Relaxed structures: amorphous Fe59Zr19Ni14Y8

A learned potential made each cell by melting and quenching, and DFT then relaxed it at 0 K.

A cell of the glass, with its volume free (59 Fe, 14 Ni, 8 Y and 19 Zr atoms), relaxed in r2SCAN:
100
Lattice="11.499 0 0 0 11.499 0 0 0 11.499" pbc="T T T"
Fe 5.036 7.892 0.263
Ni 11.191 9.709 0.28
Fe 7.33 0.046 0.38
Fe 6.676 2.697 0.472
Fe 2.24 9.844 0.56
Fe 4.728 10.357 0.579
Zr 0.783 0.758 0.655
Ni 0.547 3.38 0.911
Fe 5.001 5.573 0.976
Zr 2.402 7.29 0.969
Ni 2.737 4.772 1.101
Zr 9.473 2.156 1.249
Fe 4.879 1.173 1.27
Fe 6.884 9.288 1.319
Ni 7.325 5.03 1.386
Zr 10.052 5.386 1.478
Fe 11.411 7.639 1.622
Fe 8.967 7.975 1.773
Fe 5.171 3.454 2.245
Ni 6.482 7.199 2.241
Zr 9.319 10.744 2.266
Fe 2.953 11.42 2.381
Ni 7.227 1.39 2.459
Ni 0.9 5.317 2.494
Fe 0.765 9.815 2.505
Fe 5.999 10.956 2.714
Zr 2.403 2.682 2.772
Y 4.204 8.856 3.051
Fe 0.438 0.662 3.296
Fe 11.143 3.249 3.285
Zr 8.086 3.589 3.48
Fe 6.165 5.346 3.554
Y 3.474 5.631 3.64
Fe 8.328 6.523 3.72
Fe 1.301 7.473 3.689
Fe 7.524 9.045 3.68
Fe 5.039 1.452 3.771
Fe 9.696 1.474 4.012
Zr 10.358 8.31 4.177
Fe 10.543 5.628 4.333
Ni 2.94 0.828 4.679
Ni 5.707 3.429 4.84
Fe 1.099 4.541 4.808
Zr 7.59 0.047 4.935
Fe 6.194 7.43 4.872
Ni 4.629 10.676 4.885
Zr 1.496 10.013 5.106
Fe 10.37 10.881 5.135
Fe 3.325 3.132 5.339
Fe 10.022 3.611 5.483
Zr 0.739 1.876 5.635
Ni 7.693 2.577 5.927
Fe 5.021 5.489 5.908
Fe 8.26 8.391 5.958
Ni 5.499 1.126 6.11
Zr 7.696 5.277 6.111
Fe 0.851 7.135 6.15
Y 3.633 8.006 6.396
Fe 9.761 1.299 6.507
Fe 2.666 5.2 6.524
Fe 9.942 6.567 6.532
Fe 10.689 8.927 6.813
Fe 9.006 10.529 7.238
Fe 6.308 7.069 7.271
Y 6.121 9.923 7.328
Zr 0.162 4.703 7.433
Fe 0.108 11.164 7.397
Y 3.119 0.147 7.491
Y 5.176 3.128 7.612
Fe 7.529 1.01 7.737
Fe 1.344 9.112 7.92
Zr 9.061 3.306 8.187
Fe 4.329 5.848 8.215
Fe 2.039 6.766 8.527
Fe 11.162 7.243 8.575
Ni 2.463 4.246 8.709
Zr 8.448 7.996 8.737
Fe 9.992 0.807 8.844
Zr 0.949 1.97 9.029
Fe 10.538 9.708 9.288
Fe 9.69 5.571 9.54
Fe 5.65 7.484 9.494
Fe 8.098 10.896 9.472
Zr 3.555 9.109 9.719
Y 6.541 4.954 9.845
Fe 1.139 10.77 9.793
Zr 5.572 0.596 9.913
Fe 8.122 1.843 10.206
Fe 10.575 2.945 10.439
Fe 3.568 6.118 10.413
Fe 1.002 8.241 10.351
Fe 6.432 9.485 10.432
Zr 0.74 5.235 10.589
Ni 3.092 0.277 10.844
Y 3.561 3.034 10.95
Fe 10.211 7.457 10.958
Fe 9.879 0.131 11.073
Fe 8.668 4.128 11.128
Fe 8.784 9.431 11.233
Fe 7.638 7.153 11.437

A cell of the glass, with its volume free (59 Fe, 14 Ni, 8 Y and 19 Zr atoms), relaxed in r2SCAN:
100
Lattice="11.5142 0 0 0 11.5142 0 0 0 11.5142" pbc="T T T"
Fe 9.217 6.877 0.024
Fe 11.373 8.063 0.142
Zr 2.361 9.136 0.185
Ni 3.454 11.512 0.435
Y 1.05 1.254 0.475
Fe 7.627 3.415 0.59
Fe 11.362 5.69 0.603
Fe 9.273 9.08 0.884
Zr 4.428 6.63 1.005
Y 4.651 3.11 1.117
Fe 2.147 4.668 1.127
Fe 7.371 1.124 1.267
Fe 11.419 3.482 1.373
Fe 4.794 9.51 1.384
Fe 9.556 11.369 1.711
Fe 1.546 7.058 1.769
Fe 7.698 7.418 1.823
Fe 7.12 10.119 1.763
Fe 5.226 0.439 2.162
Fe 9.384 2.288 2.172
Zr 9.113 5.016 2.239
Ni 6.336 5.333 2.308
Fe 10.468 7.29 2.445
Zr 0.194 9.647 2.452
Fe 1.916 2.782 2.849
Fe 3.137 8.514 2.839
Fe 7.015 3.046 2.906
Fe 0.647 5.209 3.028
Zr 2.761 11.291 3.016
Fe 11.313 0.875 3.061
Fe 8.898 9.254 3.2
Zr 5.872 8.09 3.543
Zr 3.395 5.634 3.602
Y 7.678 0.369 3.935
Fe 11.137 3.199 3.855
Ni 5.033 10.457 3.93
Fe 1.193 7.586 4.063
Fe 8.416 7.09 4.16
Fe 8.857 3.526 4.519
Y 4.506 2.208 4.667
Fe 10.276 10.777 4.73
Fe 10.504 8.418 4.8
Fe 1.218 1.26 4.887
Fe 1.917 3.726 4.964
Y 6.578 5.13 5.054
Zr 10.608 5.824 5.192
Fe 1.07 10.163 5.15
Fe 9.981 1.599 5.304
Zr 3.485 8.63 5.526
Fe 8.192 9.268 5.469
Ni 3.366 11.386 5.615
Fe 1.805 5.955 5.839
Fe 7.522 2.205 5.981
Ni 6.23 7.859 6.045
Fe 4.164 6.198 6.15
Fe 0.902 8.099 6.364
Zr 5.887 10.714 6.399
Ni 8.476 6.976 6.645
Fe 8.762 11.326 6.63
Fe 11.456 0.263 6.754
Zr 0.136 3.2 6.768
Fe 2.347 1.67 6.919
Ni 4.795 1.384 7.241
Fe 5.948 3.416 7.227
Zr 10.253 8.884 7.437
Zr 3.364 4.132 7.481
Y 8.684 4.297 7.666
Ni 0.316 5.611 7.727
Zr 2.219 10.477 7.772
Ni 9.743 1.601 7.933
Fe 7.522 8.921 7.884
Ni 4.882 8.812 8.011
Fe 7.194 1.527 8.197
Zr 5.84 6.398 8.201
Zr 2.482 7.213 8.328
Fe 0.751 1.58 8.914
Fe 8.477 10.952 8.918
Fe 10.963 11.088 9.017
Ni 10.697 3.682 9.149
Fe 6.059 11.001 9.06
Fe 8.53 6.821 9.159
Ni 0.589 8.843 9.474
Y 3.791 1.492 9.654
Fe 10.967 6.523 9.695
Zr 6.141 3.887 9.753
Fe 4.083 9.871 9.92
Fe 9.578 8.9 9.974
Zr 1.371 4.175 10.057
Ni 1.688 11.057 10.103
Ni 3.79 4.951 10.232
Fe 4.135 7.329 10.184
Fe 6.832 1.489 10.502
Zr 9.509 1.731 10.637
Y 6.698 8.528 10.72
Fe 9.403 4.608 10.894
Fe 1.837 6.604 10.913
Fe 8.213 10.926 11.221
Fe 10.964 10.47 11.295
Fe 5.7 11.225 11.423
Fe 7.097 5.723 11.458

A cell of the glass, with its volume free (59 Fe, 14 Ni, 8 Y and 19 Zr atoms), relaxed in r2SCAN:
100
Lattice="11.4964 0 0 0 11.4964 0 0 0 11.4964" pbc="T T T"
Fe 7.875 8.073 0.249
Ni 1.683 6.115 0.515
Ni 1.728 3.451 0.561
Fe 11.103 4.892 0.808
Fe 5.668 7.975 0.788
Fe 9.069 10.259 0.848
Fe 1.783 8.347 0.908
Fe 7.003 4.805 1.044
Fe 1.098 1.028 1.057
Fe 3.391 1.539 1.053
Fe 8.968 3.297 1.312
Fe 10.207 0.906 1.392
Fe 7.924 0.841 1.588
Fe 8.966 5.976 1.558
Zr 3.938 10.05 1.555
Y 4.272 4.188 1.67
Fe 5.561 0.696 1.769
Fe 3.59 7.095 1.822
Ni 11.349 2.945 2.109
Zr 0.106 10.015 2.055
Fe 6.953 9.903 2.169
Fe 9.115 8.397 2.389
Fe 11.226 7.07 2.511
Fe 6.71 2.711 2.622
Fe 2.045 2.442 2.899
Zr 1.626 5.168 2.897
Fe 2.273 0.01 3.076
Fe 10.357 4.779 3.204
Zr 6.635 6.656 3.197
Ni 4.946 8.345 3.259
Fe 0.037 0.991 3.462
Fe 9.207 2.17 3.574
Fe 7.956 4.465 3.579
Fe 9.504 11.059 3.584
Fe 7.114 0.539 3.846
Fe 5.192 10.538 3.85
Zr 4.421 1.645 4.108
Y 2.146 8.334 4.09
Fe 5.378 4.223 4.159
Ni 3.964 6.122 4.166
Ni 9.171 6.675 4.242
Fe 10.62 8.674 4.356
Fe 0.355 3.307 4.581
Zr 7.702 9.376 4.634
Ni 2.889 3.732 4.791
Fe 0.636 10.615 4.936
Fe 1.764 1.33 5.157
Fe 9.648 3.854 5.283
Fe 3.282 10.89 5.265
Zr 0.08 6.012 5.532
Zr 7.122 2.736 5.639
Fe 7.315 7.228 5.917
Zr 4.886 8.3 5.881
Fe 8.178 0.32 6.026
Fe 6.018 5.369 5.999
Fe 5.747 11.422 6.043
Zr 10.617 1.425 6.104
Fe 9.998 10.264 6.186
Fe 9.536 7.867 6.441
Ni 4.724 3.035 6.542
Fe 0.312 8.672 6.569
Zr 3.536 5.321 6.772
Fe 3.366 1.163 6.936
Fe 2.491 9.399 6.872
Fe 1.595 2.85 7.002
Zr 8.644 5.334 7.032
Ni 11.013 4.043 7.311
Fe 1.812 7.034 7.348
Fe 1.099 11.346 7.357
Zr 7.391 9.531 7.623
Ni 8.777 2.707 7.723
Fe 6.111 6.727 7.991
Fe 10.867 6.732 8.165
Fe 9.385 0.05 8.258
Fe 4.011 7.836 8.256
Fe 10.271 9.132 8.408
Zr 6.897 1.031 8.473
Zr 4.237 10.612 8.478
Zr 6.115 4.196 8.619
Fe 10.997 2.114 8.739
Fe 4.548 2.056 8.799
Fe 8.469 7.334 8.917
Y 1.153 4.805 9.519
Y 1.64 8.591 9.48
Zr 2.063 1.586 9.694
Fe 6.191 8.32 9.789
Fe 8.612 9.771 9.955
Y 9.17 4.344 10.102
Y 11.165 11.103 10.389
Ni 7.045 6.086 10.508
Y 4.183 6.179 10.502
Ni 3.779 3.331 10.58
Ni 4.158 9.165 10.628
Fe 4.341 0.512 10.725
Ni 8.855 1.184 10.69
Y 10.526 7.61 11.146
Zr 6.527 10.707 11.149
Fe 11.126 2.517 11.161
Zr 6.339 2.444 11.293
Fe 2.287 10.753 11.37

A cell of the glass, with its volume free (59 Fe, 14 Ni, 8 Y and 19 Zr atoms), relaxed in r2SCAN:
100
Lattice="11.5184 0 0 0 11.5184 0 0 0 11.5184" pbc="T T T"
Zr 2.632 3.758 0.22
Fe 2.3 10.586 0.339
Fe 6.119 6.654 0.614
Fe 8.718 7.463 0.711
Fe 10.082 0.631 0.907
Fe 1.234 6.112 0.864
Fe 6.481 3.949 1.033
Fe 6.9 9.225 1.114
Fe 10.301 5.712 1.204
Fe 3.399 1.159 1.282
Fe 0.961 1.252 1.271
Zr 9.36 3.1 1.488
Ni 0.152 10.25 1.547
Fe 4.688 10.532 1.537
Fe 0.353 3.846 1.635
Fe 3.97 5.789 1.574
Fe 11.031 8.01 1.578
Zr 2.27 8.304 1.879
Zr 7.635 0.45 1.988
Fe 7.931 5.497 1.988
Fe 4.493 3.339 2.144
Fe 4.884 8.1 2.394
Fe 9.009 9.544 2.483
Fe 7.179 7.652 2.78
Ni 2.355 4.798 2.918
Fe 2.177 2.427 3.017
Fe 9.432 7.139 3.146
Fe 5.622 5.771 3.232
Zr 2.154 11.076 3.211
Zr 10.702 0.595 3.371
Fe 6.488 9.98 3.404
Zr 4.845 0.899 3.615
Zr 0.254 6.092 3.565
Zr 6.95 3.466 3.671
Fe 9.467 4.664 3.719
Fe 11.501 3.221 3.896
Fe 4.24 9.657 4.154
Zr 11.033 9.111 4.31
Ni 9.07 2.215 4.36
Fe 7.698 6.105 4.631
Ni 8.664 11.07 4.577
Zr 4.033 3.718 4.791
Y 3.163 6.955 4.812
Fe 8.207 8.657 4.751
Fe 5.85 7.861 4.897
Ni 6.952 1.234 5.003
Fe 1.456 4.471 5.406
Zr 1.795 1.634 5.63
Fe 9.81 6.965 5.634
Fe 10.496 4.698 5.815
Fe 5.633 5.541 5.806
Ni 3.715 11.421 5.753
Fe 10.73 2.403 6.042
Fe 11.013 11.464 6.027
Zr 6.447 10.362 6.205
Fe 0.545 6.614 6.399
Ni 4.28 9.113 6.517
Fe 9.368 9.726 6.58
Y 7.878 3.966 6.768
Y 1.645 9.653 6.754
Zr 8.641 0.825 7.046
Zr 5.279 1.828 6.971
Ni 3.022 3.417 7.186
Ni 4.897 7.163 7.326
Fe 0.528 4.062 7.498
Y 7.584 7.401 7.485
Fe 10.72 8.21 7.716
Fe 10.216 5.88 7.995
Fe 4.174 10.903 8.043
Fe 2.747 1.181 8.153
Ni 5.481 4.85 8.16
Zr 0.095 1.317 8.441
Ni 9.914 3.467 8.431
Y 2.76 5.844 8.37
Fe 8.07 10.097 8.747
Fe 10.503 10.434 8.675
Ni 6.304 0.308 8.831
Fe 5.718 9.299 8.892
Ni 6.537 2.834 9.048
Fe 3.427 8.759 9.209
Fe 4.128 2.977 9.29
Fe 1.695 3.211 9.349
Fe 1.89 10.739 9.338
Fe 5.296 6.881 9.646
Ni 9.453 7.616 9.658
Y 8.693 1.44 10.172
Zr 11.378 4.941 10.331
Y 7.929 5.143 10.274
Fe 7.226 8.221 10.404
Y 0.621 8.309 10.354
Fe 4.193 11.074 10.423
Fe 2.324 1.267 10.571
Fe 5.006 4.74 10.753
Fe 0.102 11.394 10.816
Fe 6.596 10.707 10.875
Fe 11.502 2.42 11.005
Fe 3.266 6.819 11.101
Fe 4.779 8.752 11.314
Zr 9.317 9.921 11.308
Zr 5.483 1.803 11.36
